Relaxed structures from a DFT study of these cases:
- an inhibitor layer of acetic acid (bound by AcOH + OH* → C2H3O2* + H2O) on amorphous WO3 with 4.1 OH per nm² (a model of tungsten's native oxide)
- a full inhibitor layer of acetic acid (bound by AcOH + OH* → C2H3O2* + H2O) on amorphous WO3 with 4.1 OH per nm² (a model of tungsten's native oxide)

They can include metastable forms and reference structures, such as a clean host or a free molecule. Learned potentials proposed many of the starting structures, and made any amorphous part.

A slab (C4H10O77W24), relaxed in r2SCAN+rVV10 with the first 41 atoms held:
115
Lattice="13 0 0 -6.5 11.2583 0 0 0 30" pbc="T T F"
O 9.265 6.312 6
O 4.03 7.802 6.834
O 5.083 1.396 6.901
O 6.802 7.093 6.995
W 8.525 6.497 7.505
O 9.619 2.319 7.848
W 5.19 7.299 7.954
O -4.59 11.031 8.09
O 8.461 4.839 8.161
O -3.351 7.589 8.39
W 5.209 1.922 8.495
O -0.436 8.037 8.541
O 4.078 3.421 8.591
O 6.772 2.964 8.651
O 0 2.267 8.779
O 4.562 5.848 8.786
O 1.914 5.646 9.039
W 8.707 3.062 9.056
O 5.324 8.605 9.173
O 6.236 0.538 9.312
O -2.498 9.727 9.434
O 3.776 1.086 9.534
O 7.17 6.813 9.628
W -1.751 8.041 9.59
W 3.143 4.679 9.686
W -3.952 10.958 9.659
O -5.116 9.355 10.006
O -2.032 6.262 10.066
O 8.383 1.628 10.191
O 9.856 3.882 10.182
O 2.038 3.284 10.321
W 0.402 2.379 10.408
O 1.269 0.734 10.642
W 6.707 8.163 10.662
O -0.513 4.042 10.75
W 7.045 0.512 11.014
O 11.819 1.503 11.228
O 2.555 7.682 11.188
O 1.342 10.29 11.179
O 3.686 5.254 11.291
O -0.996 8.367 11.286
O 5.684 9.825 11.31
W -1.93 4.945 11.443
O 5.271 7.301 11.64
O 5.374 0.183 11.742
O -3.491 10.374 11.771
O 9.262 5.741 12.006
O 7.76 7.89 12.201
W 5.102 11.23 12.203
W 3.57 7.034 12.377
O 7.277 1.652 12.521
O -0.998 6.102 12.454
O 3.218 1.674 12.562
O 3.45 10.976 12.71
O 0.576 2.726 12.815
O 10.604 3.727 12.768
W 3.872 0.155 12.93
W -0.705 8.158 13.161
O 1.012 8.688 13.301
W 8.767 6.804 13.359
O -2.688 7.691 13.406
O 2.306 6.036 13.479
O 3.588 8.452 13.569
O -1.346 9.695 13.645
O 6.078 11.234 13.659
O 4.608 5.822 14.032
O 7.243 5.89 13.999
O 5.266 0.94 14.233
W 6.777 1.89 14.336
O 6.097 3.496 14.267
O 8.669 2.859 14.439
O 2.6 3.487 14.412
W 2.392 9.773 14.432
O 1.402 11.234 14.405
W 0.735 3.149 14.502
O -3.72 10.895 14.502
O 9.676 5.435 14.581
W 10.204 3.707 14.669
O -0.847 4.055 14.744
O 10.951 1.801 14.809
O -0.518 7.245 14.872
O 8.294 8.141 14.899
W 3.017 5.24 15.062
W 6.036 5.498 15.372
O 3.928 10.47 15.351
O 0.495 1.674 15.469
W -4.657 9.782 15.599
W 11.776 0.45 15.693
O 1.242 4.682 15.82
O 1.772 8.967 15.823
O 6.67 10.35 16.017
O 4.403 4.62 16.092
O 2.796 6.693 16.143
H -1.202 9.411 16.069
O 7.047 1.797 16.185
H 0.566 5.349 16.222
O 6.011 6.984 16.188
C -0.576 7.347 16.189
H 2.252 7.524 16.165
H 7.048 3.553 16.596
O 10.23 3.722 16.598
O 7.07 4.534 16.581
H 7.892 1.79 16.719
C -1.053 8.616 16.795
O -0.237 6.398 16.886
O -3.83 9.687 17.078
O 11.524 0.879 17.315
H -1.988 8.42 17.318
H -0.322 8.932 17.538
C 9.868 3.112 17.726
O 8.995 2.266 17.764
H -1.318 3.355 18.769
C 10.625 3.585 18.917
H -2.461 4.669 18.994
H 10.259 3.099 19.815

A slab (C6H12O78W24), relaxed in r2SCAN+rVV10 with the first 41 atoms held:
120
Lattice="13 0 0 -6.5 11.2583 0 0 0 30" pbc="T T F"
O 9.265 6.312 6
O 4.03 7.802 6.834
O 5.083 1.396 6.901
O 6.802 7.093 6.995
W 8.525 6.497 7.505
O 9.619 2.319 7.848
W 5.19 7.299 7.954
O -4.59 11.031 8.09
O 8.461 4.839 8.161
O -3.351 7.589 8.39
W 5.209 1.922 8.495
O -0.436 8.037 8.541
O 4.078 3.421 8.591
O 6.772 2.964 8.651
O 0 2.267 8.779
O 4.562 5.848 8.786
O 1.914 5.646 9.039
W 8.707 3.062 9.056
O 5.324 8.605 9.173
O 6.236 0.538 9.312
O -2.498 9.727 9.434
O 3.776 1.086 9.534
O 7.17 6.813 9.628
W -1.751 8.041 9.59
W 3.143 4.679 9.686
W -3.952 10.958 9.659
O -5.116 9.355 10.006
O -2.032 6.262 10.066
O 8.383 1.628 10.191
O 9.856 3.882 10.182
O 2.038 3.284 10.321
W 0.402 2.379 10.408
O 1.269 0.734 10.642
W 6.707 8.163 10.662
O -0.513 4.042 10.75
W 7.045 0.512 11.014
O 11.819 1.503 11.228
O 2.555 7.682 11.188
O 1.342 10.29 11.179
O 3.686 5.254 11.291
O -0.996 8.367 11.286
O 5.693 9.83 11.306
W -1.931 4.952 11.434
O 5.275 7.308 11.643
O 5.383 0.17 11.746
O -3.483 10.38 11.771
O 9.266 5.752 12.021
O 7.786 7.905 12.191
W 5.113 11.228 12.209
O -1 6.102 12.444
W 3.571 7.028 12.378
O 3.226 1.688 12.522
O 7.247 1.685 12.504
O 3.459 10.965 12.699
O 0.587 2.733 12.832
O 10.595 3.737 12.772
W 3.867 0.174 12.929
W -0.721 8.157 13.163
O 1.003 8.686 13.285
W 8.753 6.808 13.374
O 2.305 6.013 13.468
O -2.673 7.665 13.47
O 3.577 8.44 13.578
O -1.356 9.69 13.66
O 6.086 11.213 13.669
O 4.617 5.814 14.007
O 7.208 5.955 13.98
O 5.275 0.978 14.188
W 6.802 1.899 14.33
O 8.672 2.806 14.438
O 2.631 3.465 14.422
O 6.142 3.507 14.36
W 2.357 9.751 14.417
O 1.387 11.227 14.36
W 0.743 3.15 14.522
O -3.749 10.953 14.488
W 10.202 3.677 14.646
O 9.645 5.407 14.595
O 10.963 1.792 14.741
O -0.844 4.055 14.76
O -0.417 7.18 14.839
O -4.717 8.198 14.907
W 3.06 5.224 15.029
O 3.893 10.475 15.342
W 6.066 5.512 15.428
O 0.472 1.683 15.494
W -4.701 9.85 15.59
W 11.729 0.451 15.694
O 1.279 4.673 15.807
O 1.732 8.972 15.816
O 6.613 10.372 16.045
O 4.461 4.642 16.11
O 2.816 6.683 16.108
C -0.781 7.122 16.102
H 2.22 7.471 16.142
H -1.664 9.059 16.119
O 7.034 1.621 16.207
H 0.599 5.349 16.21
O 5.952 7.028 16.176
H -2.76 7.675 16.354
O 7.319 4.696 16.47
O 10.209 3.655 16.579
C -1.778 8.089 16.593
O -0.304 6.258 16.838
O -0.502 11.01 16.884
C 6.859 0.568 17.057
H 8.086 4.97 17.078
O -3.894 9.794 17.077
O 11.384 0.912 17.292
C 10.226 4.365 17.697
H -1.71 8.193 17.671
H 8.852 0.515 17.779
O 9.349 5.184 17.933
H -0.725 3.986 18.099
C 7.84 0.601 18.182
C -1.672 4.022 18.634
H 7.781 1.566 18.688
H 1.144 11.048 18.877
H 11.141 3.015 19.016
H -1.631 4.738 19.449

A slab (C8H14O79W24), relaxed in r2SCAN+rVV10 with the first 41 atoms held:
125
Lattice="13 0 0 -6.5 11.2583 0 0 0 30" pbc="T T F"
O 9.265 6.312 6
O 4.03 7.802 6.834
O 5.083 1.396 6.901
O 6.802 7.093 6.995
W 8.525 6.497 7.505
O 9.619 2.319 7.848
W 5.19 7.299 7.954
O -4.59 11.031 8.09
O 8.461 4.839 8.161
O -3.351 7.589 8.39
W 5.209 1.922 8.495
O -0.436 8.037 8.541
O 4.078 3.421 8.591
O 6.772 2.964 8.651
O 0 2.267 8.779
O 4.562 5.848 8.786
O 1.914 5.646 9.039
W 8.707 3.062 9.056
O 5.324 8.605 9.173
O 6.236 0.538 9.312
O -2.498 9.727 9.434
O 3.776 1.086 9.534
O 7.17 6.813 9.628
W -1.751 8.041 9.59
W 3.143 4.679 9.686
W -3.952 10.958 9.659
O -5.116 9.355 10.006
O -2.032 6.262 10.066
O 8.383 1.628 10.191
O 9.856 3.882 10.182
O 2.038 3.284 10.321
W 0.402 2.379 10.408
O 1.269 0.734 10.642
W 6.707 8.163 10.662
O -0.513 4.042 10.75
W 7.045 0.512 11.014
O 11.819 1.503 11.228
O 2.555 7.682 11.188
O 1.342 10.29 11.179
O 3.686 5.254 11.291
O -0.996 8.367 11.286
O 5.697 9.825 11.318
W -1.932 4.95 11.439
O 5.268 7.309 11.642
O 5.375 0.174 11.736
O -3.491 10.378 11.763
O 9.262 5.73 12.008
O 7.777 7.884 12.184
W 5.121 11.231 12.216
W 3.574 7.04 12.381
O 3.216 1.686 12.537
O 7.236 1.681 12.508
O -1.002 6.1 12.455
O 3.467 10.981 12.697
O 10.603 3.731 12.783
W 3.866 0.168 12.92
O 0.592 2.761 12.86
W -0.726 8.162 13.164
O 0.99 8.683 13.293
W 8.753 6.784 13.365
O -2.695 7.669 13.436
O 2.304 6.017 13.494
O 3.564 8.434 13.585
O -1.37 9.697 13.649
O 6.092 11.227 13.679
O 4.613 5.809 14.007
O 7.195 5.931 13.965
O 5.264 0.95 14.195
W 6.802 1.866 14.334
O 6.154 3.485 14.327
O 8.668 2.781 14.443
O 1.39 11.25 14.373
O 2.651 3.439 14.483
W 2.363 9.763 14.452
O -3.745 10.92 14.483
W 0.733 3.166 14.551
O 9.63 5.392 14.58
W 10.19 3.66 14.656
O 10.951 1.779 14.789
O -0.865 4.039 14.794
O -0.524 7.251 14.88
O 8.269 8.16 14.891
W 3.077 5.19 15.011
W 6.089 5.459 15.419
O 3.925 10.432 15.355
O 0.472 1.692 15.506
W -4.671 9.802 15.585
W 11.743 0.432 15.71
O 1.255 4.749 15.749
O 1.696 8.992 15.806
O 4.486 4.578 16.077
H -1.159 9.431 16.086
O 6.663 10.359 16.052
O 6.932 1.675 16.226
H 0.596 5.43 16.177
O 2.908 6.652 16.21
O 5.949 6.963 16.199
C -0.538 7.369 16.187
O 7.335 4.647 16.461
O 10.181 3.665 16.586
C -1.03 8.627 16.805
O -0.174 6.426 16.888
O -3.809 9.707 17.046
H 8.087 4.9 17.115
O 8.533 0.491 17.245
C 7.421 0.945 17.251
O 11.471 0.878 17.32
H -1.984 8.42 17.291
H 4.304 8.357 17.538
C 2.978 6.699 17.588
H -0.322 8.923 17.576
C 10.187 4.333 17.726
H 2.639 8.773 17.897
H 5.499 0.375 17.974
O 9.266 5.091 18.009
H -0.735 4.311 18.108
C 3.419 8.034 18.085
O 2.716 5.735 18.248
C 6.419 0.82 18.357
C -1.662 4.047 18.619
H 6.159 1.816 18.72
H -1.631 2.972 18.806
H 6.827 0.219 19.165
H 3.624 7.966 19.15
H -1.749 4.607 19.544

A slab (C8H14O79W24), relaxed in r2SCAN+rVV10 with the first 41 atoms held:
125
Lattice="13 0 0 -6.5 11.2583 0 0 0 30" pbc="T T F"
O 9.265 6.312 6
O 4.03 7.802 6.834
O 5.083 1.396 6.901
O 6.802 7.093 6.995
W 8.525 6.497 7.505
O 9.619 2.319 7.848
W 5.19 7.299 7.954
O -4.59 11.031 8.09
O 8.461 4.839 8.161
O -3.351 7.589 8.39
W 5.209 1.922 8.495
O -0.436 8.037 8.541
O 4.078 3.421 8.591
O 6.772 2.964 8.651
O 0 2.267 8.779
O 4.562 5.848 8.786
O 1.914 5.646 9.039
W 8.707 3.062 9.056
O 5.324 8.605 9.173
O 6.236 0.538 9.312
O -2.498 9.727 9.434
O 3.776 1.086 9.534
O 7.17 6.813 9.628
W -1.751 8.041 9.59
W 3.143 4.679 9.686
W -3.952 10.958 9.659
O -5.116 9.355 10.006
O -2.032 6.262 10.066
O 8.383 1.628 10.191
O 9.856 3.882 10.182
O 2.038 3.284 10.321
W 0.402 2.379 10.408
O 1.269 0.734 10.642
W 6.707 8.163 10.662
O -0.513 4.042 10.75
W 7.045 0.512 11.014
O 11.819 1.503 11.228
O 2.555 7.682 11.188
O 1.342 10.29 11.179
O 3.686 5.254 11.291
O -0.996 8.367 11.286
O 5.699 9.825 11.309
W -1.933 4.949 11.434
O 5.272 7.309 11.644
O 5.382 0.163 11.747
O -3.487 10.374 11.768
O 9.263 5.746 12.023
O 7.782 7.898 12.192
W 5.115 11.227 12.209
O -1.004 6.1 12.445
W 3.575 7.038 12.381
O 3.226 1.683 12.52
O 7.232 1.693 12.496
O 3.463 10.967 12.68
O 10.599 3.734 12.775
W 3.865 0.168 12.926
O 0.598 2.743 12.855
W -0.73 8.153 13.161
O 0.995 8.68 13.275
W 8.749 6.801 13.376
O 2.308 6.002 13.48
O -2.681 7.664 13.469
O 3.564 8.424 13.595
O -1.362 9.686 13.663
O 6.077 11.213 13.68
O 4.619 5.806 14.004
O 7.203 5.951 13.985
O 5.267 0.973 14.193
W 6.799 1.883 14.328
O 1.387 11.249 14.344
O 8.664 2.805 14.427
O 6.151 3.501 14.358
W 2.317 9.74 14.429
W 0.737 3.147 14.547
O 2.663 3.418 14.458
O -3.758 10.948 14.483
W 10.192 3.667 14.647
O 9.643 5.4 14.596
O 10.94 1.777 14.754
O -0.856 4.031 14.779
O -0.428 7.171 14.83
O -4.722 8.19 14.911
W 3.076 5.167 14.995
W 6.078 5.477 15.434
O 3.88 10.448 15.351
O 0.454 1.68 15.509
W -4.706 9.844 15.588
W 11.707 0.427 15.694
O 1.274 4.712 15.742
O 1.655 9.018 15.812
O 4.481 4.587 16.083
C -0.736 7.141 16.103
H -1.599 9.088 16.144
O 6.608 10.359 16.05
O 7.038 1.633 16.209
H 0.6 5.403 16.186
O 2.878 6.641 16.183
O 5.918 6.984 16.202
H -2.701 7.714 16.405
O 7.342 4.689 16.473
O 10.194 3.642 16.581
C -1.709 8.119 16.621
O -0.246 6.276 16.833
O -0.484 11.036 16.94
C 6.868 0.607 17.089
H 8.112 4.95 17.093
O -3.889 9.786 17.07
O 11.371 0.883 17.298
H 4.07 8.477 17.457
C 2.919 6.68 17.558
C 10.228 4.349 17.7
H -1.614 8.223 17.697
H 8.856 0.526 17.82
O 9.343 5.157 17.953
H 2.42 8.669 18.046
H -0.702 4.071 18.072
C 3.301 8.025 18.081
C 7.848 0.681 18.215
O 2.669 5.708 18.212
C -1.646 4.026 18.613
H 7.829 1.679 18.655
H 11.23 2.993 18.948
H 1.12 11.185 18.963
H 3.638 7.92 19.108
H -1.633 4.707 19.458
